Relaxed structures: I41/amd Sn(110) on P213 PtAl(110)

8 cells of Sn(110) on 3 of PtAl(110), with [1-1-1] along [1-11]; the film is strained by +0.4% and −4.8% in the plane and +2.1% along its normal. The learned potential PET-MAD placed the film on the substrate, for up to three pairs of terminations. DFT then relaxed up to 6 Å on each side of the interface, with the rest of the substrate held and the rest of the film rigid, and the same atoms of each slab alone.

The interface (Al48Pt48Sn48), relaxed in r2SCAN+rVV10:
144
Lattice="4.8691 6.886 0 -9.7383 6.886 0 0 0 38.4" pbc="T T F"
Al 0.176 1.624 6.582
Al -4.693 8.51 6.582
Al 0.176 8.51 6.582
Al -6.871 6.818 6.902
Al -2.001 6.818 6.902
Al 2.868 6.818 6.902
Pt -4.418 6.193 7.371
Pt 0.451 6.193 7.371
Pt -4.418 13.079 7.371
Al -2.97 4.099 7.503
Al 1.899 4.099 7.503
Al -2.97 10.985 7.503
Pt -0.57 3.482 7.941
Pt -5.439 10.368 7.941
Pt -0.57 10.368 7.941
Pt -7.781 8.639 8.462
Pt -2.912 8.639 8.462
Pt 1.957 8.639 8.462
Al -0.487 1.108 9.207
Pt -6.836 5.826 9.214
Pt -1.967 5.826 9.214
Pt 2.902 5.826 9.214
Al -5.356 7.994 9.207
Al -0.487 7.994 9.207
Al -4.431 5.159 9.816
Al 0.438 5.159 9.816
Al -4.431 12.045 9.816
Al -1.949 3.44 10.211
Al -6.818 10.326 10.211
Al -1.949 10.326 10.211
Pt 0.471 2.801 10.876
Al -7.783 7.542 10.892
Al -2.914 7.542 10.892
Al 1.956 7.542 10.892
Pt -4.398 9.687 10.876
Pt 0.471 9.687 10.876
Pt -5.335 6.896 11.547
Pt -0.466 6.896 11.547
Pt 4.403 6.896 11.547
Pt -2.897 5.165 11.942
Pt 1.972 5.165 11.942
Pt -2.897 12.05 11.942
Pt -1.972 2.376 12.596
Al -5.327 4.516 12.596
Al -0.458 4.516 12.596
Pt -6.841 9.262 12.596
Pt -1.972 9.262 12.596
Al -5.327 11.402 12.596
Al 0.458 1.722 13.244
Al -4.411 8.607 13.244
Al 0.458 8.607 13.244
Al -6.846 6.886 13.669
Al -1.976 6.886 13.669
Al 2.893 6.886 13.669
Al -2.89 4.099 14.314
Al 1.972 4.088 14.315
Pt -4.404 6.232 14.31
Pt 0.47 6.232 14.308
Al -2.893 10.972 14.314
Pt -4.407 13.12 14.3
Pt -0.462 3.444 14.943
Pt -5.333 10.322 14.942
Pt -0.457 10.328 14.951
Pt -7.759 8.594 15.387
Pt -2.909 8.603 15.389
Pt 1.966 8.609 15.359
Al -0.459 1.075 16.009
Pt -6.831 5.8 16.022
Pt -1.965 5.837 16.02
Pt 2.887 5.815 16.037
Al -5.332 7.947 16.044
Al -0.464 7.972 16.04
Al -4.389 5.174 16.688
Al 0.47 5.175 16.688
Al -4.395 12.028 16.651
Al -1.991 3.449 17.083
Al -6.866 10.335 17.088
Al -1.982 10.301 17.1
Pt 0.482 2.789 17.669
Al 2.015 7.562 17.708
Pt -4.429 9.629 17.724
Pt 0.488 9.676 17.727
Al -7.747 7.518 17.785
Al -2.912 7.531 17.79
Pt 4.413 6.848 18.356
Pt -5.361 6.884 18.447
Pt -0.467 6.897 18.404
Pt -2.94 5.17 18.828
Pt -2.915 12.035 18.764
Pt 1.904 5.23 18.924
Al -5.348 11.405 19.249
Al -5.325 4.534 19.332
Al -0.51 4.525 19.319
Pt -1.763 2.348 19.417
Pt -6.894 9.319 19.476
Pt -1.902 9.271 19.471
Sn 0.555 1.289 20.467
Sn 1.239 7.512 20.457
Sn -2.787 7.057 20.764
Sn -5.743 7.588 21.097
Sn -3.309 10.804 21.198
Sn 2.629 4.329 21.453
Sn -0.276 9.811 21.664
Sn -1.742 3.121 21.967
Sn -0.608 5.842 22.672
Sn -5.086 13.097 22.805
Sn -6.887 5.808 23.192
Sn -4.732 9.227 23.392
Sn -3.786 5.009 23.469
Sn 1.008 3.029 23.569
Sn 2.084 7.614 23.576
Sn -1.739 8.588 23.84
Sn 1.567 5.302 25.445
Sn -7.518 7.874 25.413
Sn -5.199 11.441 25.419
Sn -3.982 2.831 25.474
Sn -1.448 6.179 25.543
Sn -4.506 7.134 25.545
Sn -2.284 10.765 25.64
Sn -0.909 1.951 25.651
Sn 0.395 3.629 27.634
Sn -2.648 4.489 27.634
Sn -5.691 5.35 27.634
Sn -8.734 6.211 27.634
Sn 2.83 7.072 27.634
Sn -0.213 7.933 27.634
Sn -3.256 8.793 27.634
Sn -6.3 9.654 27.634
Sn 0.699 1.476 29.755
Sn -2.344 2.337 29.755
Sn 3.134 4.919 29.755
Sn 0.09 5.779 29.755
Sn -2.953 6.64 29.755
Sn -5.996 7.501 29.755
Sn -0.518 10.083 29.755
Sn -3.562 10.944 29.755
Sn 1.919 3.194 31.839
Sn -1.124 4.055 31.839
Sn -4.167 4.916 31.839
Sn -7.21 5.776 31.839
Sn 4.354 6.637 31.839
Sn 1.311 7.498 31.839
Sn -1.732 8.359 31.839
Sn -4.776 9.219 31.839

The strained slab of I41/amd Sn(110) alone (Sn48), relaxed in r2SCAN+rVV10:
48
Lattice="4.8691 6.886 0 -9.7383 6.886 0 0 0 24" pbc="T T F"
Sn -1.919 1.783 6.761
Sn 0.516 5.227 6.76
Sn -2.528 6.088 6.76
Sn -5.571 6.948 6.76
Sn -8.614 7.809 6.76
Sn -0.093 9.53 6.761
Sn -3.136 10.391 6.761
Sn -6.179 11.252 6.761
Sn 1.644 3.026 8.762
Sn -1.399 3.887 8.762
Sn -4.442 4.748 8.763
Sn -7.485 5.609 8.763
Sn 4.079 6.469 8.763
Sn 1.035 7.329 8.763
Sn -2.008 8.19 8.763
Sn -5.051 9.051 8.763
Sn -0.415 1.668 10.898
Sn -3.458 2.529 10.898
Sn 2.021 5.111 10.898
Sn -1.023 5.971 10.898
Sn -4.067 6.832 10.898
Sn -7.11 7.694 10.898
Sn -1.632 10.275 10.899
Sn -4.675 11.136 10.899
Sn 0.45 3.581 13.038
Sn -2.594 4.442 13.038
Sn -5.637 5.303 13.038
Sn -8.68 6.163 13.038
Sn 2.884 7.024 13.038
Sn -0.159 7.885 13.038
Sn -3.202 8.746 13.038
Sn -6.245 9.606 13.038
Sn 0.753 1.428 15.159
Sn -2.29 2.289 15.159
Sn 3.188 4.871 15.159
Sn 0.145 5.732 15.159
Sn -2.899 6.593 15.159
Sn -5.942 7.453 15.159
Sn -0.464 10.036 15.159
Sn -3.507 10.896 15.159
Sn 1.974 3.147 17.243
Sn -1.069 4.007 17.243
Sn -4.113 4.868 17.243
Sn -7.156 5.729 17.243
Sn 4.408 6.59 17.243
Sn 1.365 7.45 17.243
Sn -1.678 8.311 17.243
Sn -4.721 9.172 17.243

The interface (Al48Pt48Sn48), relaxed in r2SCAN+rVV10:
144
Lattice="4.8691 6.886 0 -9.7383 6.886 0 0 0 38.4" pbc="T T F"
Pt -2.84 5.032 6.562
Pt 2.029 5.032 6.562
Pt -2.84 11.918 6.562
Al -5.292 4.476 6.993
Al -0.423 4.476 6.993
Al -5.292 11.361 6.993
Pt -1.963 2.414 7.111
Pt -6.832 9.3 7.111
Pt -1.963 9.3 7.111
Al 0.444 1.681 7.559
Al -4.425 8.567 7.559
Al 0.444 8.567 7.559
Al -6.82 6.925 7.902
Al -1.951 6.926 7.902
Al 2.919 6.925 7.902
Pt -4.443 6.256 8.632
Pt 0.426 6.256 8.632
Pt -4.443 13.142 8.632
Al -2.893 4.077 8.79
Al 1.976 4.077 8.79
Al -2.893 10.963 8.79
Pt -0.428 3.443 9.425
Pt -5.297 10.329 9.425
Pt -0.428 10.329 9.425
Pt -7.788 8.584 9.788
Pt -2.919 8.584 9.788
Pt 1.951 8.584 9.788
Al -0.478 1.06 10.404
Pt -6.843 5.829 10.39
Pt -1.973 5.829 10.39
Pt 2.896 5.829 10.39
Al -5.347 7.946 10.404
Al -0.478 7.946 10.404
Al -4.397 5.186 11.075
Al 0.472 5.186 11.075
Al -4.397 12.072 11.075
Al -1.974 3.44 11.497
Al -6.843 10.326 11.497
Al -1.974 10.326 11.497
Pt 0.462 2.789 12.142
Al -7.762 7.534 12.142
Al -2.893 7.534 12.142
Al 1.976 7.534 12.142
Pt -4.407 9.675 12.142
Pt 0.462 9.675 12.142
Pt -5.332 6.886 12.796
Pt -0.463 6.886 12.796
Pt 4.407 6.886 12.796
Pt -2.897 5.165 13.209
Pt 1.972 5.165 13.209
Pt -2.897 12.05 13.209
Pt -1.972 2.376 13.863
Al -5.327 4.516 13.863
Al -0.458 4.516 13.863
Pt -6.841 9.262 13.863
Pt -1.972 9.262 13.863
Al -5.327 11.402 13.863
Al 0.441 1.724 14.503
Al -4.417 8.602 14.501
Al 0.469 8.585 14.506
Al -6.847 6.885 14.904
Al -1.976 6.879 14.925
Al 2.894 6.881 14.951
Al -2.895 4.075 15.58
Al 1.974 4.105 15.587
Pt -4.415 6.225 15.572
Pt 0.458 6.213 15.593
Al -2.904 10.97 15.56
Pt -4.425 13.121 15.57
Pt -5.328 10.328 16.227
Pt -0.445 10.29 16.202
Pt -0.45 3.437 16.256
Pt -7.775 8.616 16.583
Pt -2.91 8.611 16.623
Pt 1.969 8.587 16.672
Pt -6.847 5.777 17.247
Al -0.467 1.074 17.323
Pt -1.968 5.768 17.297
Al -5.352 7.966 17.284
Al -0.484 7.955 17.266
Pt 2.895 5.765 17.365
Al -4.416 5.117 17.957
Al -4.331 12.009 17.968
Al 0.492 5.162 18.066
Al -1.967 10.377 18.335
Al -2.025 3.443 18.374
Al -6.858 10.309 18.365
Al -3.035 7.318 18.911
Al -7.787 7.538 18.856
Al 1.985 7.417 19.033
Pt -4.306 9.637 19.003
Pt 0.474 9.682 19.044
Pt 0.482 2.83 19.085
Pt -5.416 6.843 19.584
Pt 4.541 6.818 19.617
Pt -0.556 6.97 19.598
Sn -5.31 11.266 20.845
Sn -1.047 4.664 20.871
Sn -4.232 4.822 20.939
Sn -2.44 9.038 21.011
Sn -7.531 6.327 21.335
Sn 1.715 3.372 21.407
Sn 0.594 8.413 21.522
Sn 3.433 7.616 21.819
Sn -3.648 7.3 23.245
Sn -1.189 10.817 23.24
Sn -6.471 8.262 23.266
Sn -2.706 3.271 23.505
Sn 2.213 5.598 23.546
Sn -0.712 6.433 23.474
Sn -4.234 11.546 23.571
Sn 0.245 2.193 23.706
Sn -0.716 8.703 25.435
Sn -6.378 6.14 25.509
Sn -9.372 6.858 25.549
Sn 2.216 7.814 25.541
Sn -3.699 9.346 25.494
Sn -6.761 10.334 25.456
Sn -0.291 4.39 25.609
Sn -3.394 5.328 25.563
Sn -1.411 2.617 27.652
Sn -4.454 3.478 27.652
Sn 1.024 6.06 27.652
Sn -2.019 6.921 27.652
Sn -5.063 7.781 27.652
Sn -8.106 8.642 27.652
Sn -2.628 11.224 27.652
Sn -5.671 12.085 27.652
Sn 1.327 3.907 29.773
Sn -1.716 4.768 29.773
Sn -4.759 5.628 29.773
Sn -7.802 6.489 29.773
Sn 3.762 7.35 29.773
Sn 0.719 8.211 29.773
Sn -2.325 9.071 29.773
Sn -5.368 9.932 29.773
Sn 0.113 2.182 31.857
Sn -2.93 3.043 31.857
Sn 2.548 5.625 31.857
Sn -0.495 6.486 31.857
Sn -3.538 7.347 31.857
Sn -6.582 8.207 31.857
Sn -1.104 10.79 31.857
Sn -4.147 11.65 31.857

The interface (Al48Pt48Sn48), relaxed in r2SCAN+rVV10:
144
Lattice="4.8691 6.886 0 -9.7383 6.886 0 0 0 38.4" pbc="T T F"
Al -6.765 6.801 6.516
Al -1.896 6.801 6.516
Al 2.973 6.801 6.516
Pt -4.327 6.176 7.04
Pt 0.542 6.176 7.04
Pt -4.327 13.062 7.04
Al -2.942 4.067 7.064
Al 1.927 4.067 7.064
Al -2.942 10.953 7.064
Pt -0.538 3.518 7.66
Pt -5.407 10.404 7.66
Pt -0.538 10.404 7.66
Pt -7.771 8.619 7.912
Pt -2.902 8.619 7.912
Pt 1.967 8.619 7.912
Al -0.438 1.143 8.569
Al -5.307 8.029 8.569
Al -0.438 8.029 8.569
Pt -6.83 5.836 8.825
Pt -1.961 5.836 8.825
Pt 2.909 5.836 8.825
Al -4.416 5.156 9.378
Al 0.453 5.156 9.378
Al -4.416 12.042 9.378
Al -1.966 3.401 9.75
Al -6.835 10.287 9.75
Al -1.966 10.287 9.75
Pt 0.482 2.771 10.422
Al -7.782 7.553 10.396
Al -2.913 7.553 10.396
Al 1.956 7.553 10.396
Pt -4.387 9.657 10.422
Pt 0.483 9.657 10.422
Pt -5.337 6.901 11.068
Pt -0.467 6.901 11.068
Pt 4.402 6.901 11.068
Pt -2.905 5.157 11.498
Pt 1.965 5.157 11.498
Pt -2.905 12.043 11.498
Pt -1.972 2.376 12.127
Al -5.327 4.516 12.127
Al -0.458 4.516 12.127
Pt -6.841 9.262 12.127
Pt -1.972 9.262 12.127
Al -5.327 11.402 12.127
Al 0.458 1.722 12.775
Al -4.411 8.607 12.775
Al 0.458 8.607 12.775
Al -6.846 6.886 13.2
Al -1.976 6.886 13.2
Al 2.893 6.886 13.2
Al -2.893 4.091 13.848
Al 1.976 4.091 13.848
Pt -4.407 6.232 13.848
Pt 0.462 6.232 13.848
Al -2.893 10.977 13.848
Pt -4.407 13.118 13.848
Pt -0.472 3.439 14.504
Pt -5.33 10.325 14.486
Pt -0.456 10.325 14.49
Pt -7.786 8.598 14.917
Pt -2.902 8.597 14.924
Pt 1.96 8.603 14.937
Al -5.342 7.963 15.548
Al -0.472 1.077 15.558
Pt -6.823 5.824 15.553
Pt -1.975 5.813 15.595
Pt 2.891 5.833 15.557
Al -0.471 7.95 15.563
Al -4.385 5.175 16.219
Al 0.459 5.177 16.2
Al -4.413 12.079 16.19
Al -6.865 10.343 16.579
Al -1.983 10.329 16.597
Al -1.977 3.438 16.665
Pt -4.4 9.679 17.228
Pt 0.461 9.671 17.245
Pt 0.472 2.783 17.256
Al -7.737 7.515 17.313
Al -2.912 7.503 17.307
Al 1.963 7.508 17.317
Pt -5.339 6.879 17.948
Pt -0.481 6.867 18.001
Pt 4.414 6.892 17.957
Pt 1.895 5.146 18.323
Pt -2.92 12.044 18.279
Pt -2.927 5.162 18.458
Al -5.356 4.56 18.846
Pt -6.774 9.312 18.925
Al -5.381 11.443 18.877
Al -0.436 4.485 18.957
Pt -1.977 9.304 19.004
Pt -1.958 2.316 19.053
Al 0.602 1.64 19.571
Al -4.448 8.572 19.551
Al 0.428 8.648 19.606
Sn 2.482 6.713 20.399
Sn -1.979 6.936 20.427
Sn -2.516 11.238 20.907
Sn -3.295 4.008 21.006
Sn -7.007 9.48 21.538
Sn -4.571 13.219 21.537
Sn -0.407 3.369 21.595
Sn -4.132 8.315 22.295
Sn 0.45 8.075 22.529
Sn -5.206 5.652 22.91
Sn -1.842 5.787 23.395
Sn 1.277 5 23.529
Sn -1.56 1.533 23.567
Sn -1.887 9.813 23.551
Sn -5.393 11.111 23.577
Sn -7.628 7.484 23.656
Sn 1.075 2.75 25.527
Sn -3.09 12.052 25.495
Sn -1.981 3.61 25.609
Sn -4.867 4.482 25.634
Sn 3.504 6.251 25.618
Sn -2.599 7.853 25.639
Sn -5.522 8.775 25.588
Sn 0.484 7.087 25.656
Sn 0.002 0.955 27.701
Sn 2.436 4.398 27.701
Sn -0.607 5.259 27.701
Sn -3.65 6.12 27.701
Sn -6.694 6.981 27.701
Sn 1.827 8.702 27.701
Sn -1.216 9.563 27.701
Sn -4.259 10.424 27.701
Sn -0.304 3.106 29.822
Sn -3.347 3.967 29.822
Sn -6.39 4.828 29.822
Sn 2.131 6.549 29.822
Sn -0.912 7.41 29.822
Sn -3.955 8.271 29.822
Sn -6.999 9.131 29.822
Sn -4.564 12.574 29.822
Sn -1.518 1.382 31.906
Sn 0.917 4.825 31.906
Sn -2.126 5.685 31.906
Sn -5.169 6.546 31.906
Sn -8.213 7.407 31.906
Sn 0.308 9.128 31.906
Sn -2.735 9.989 31.906
Sn -5.778 10.85 31.906
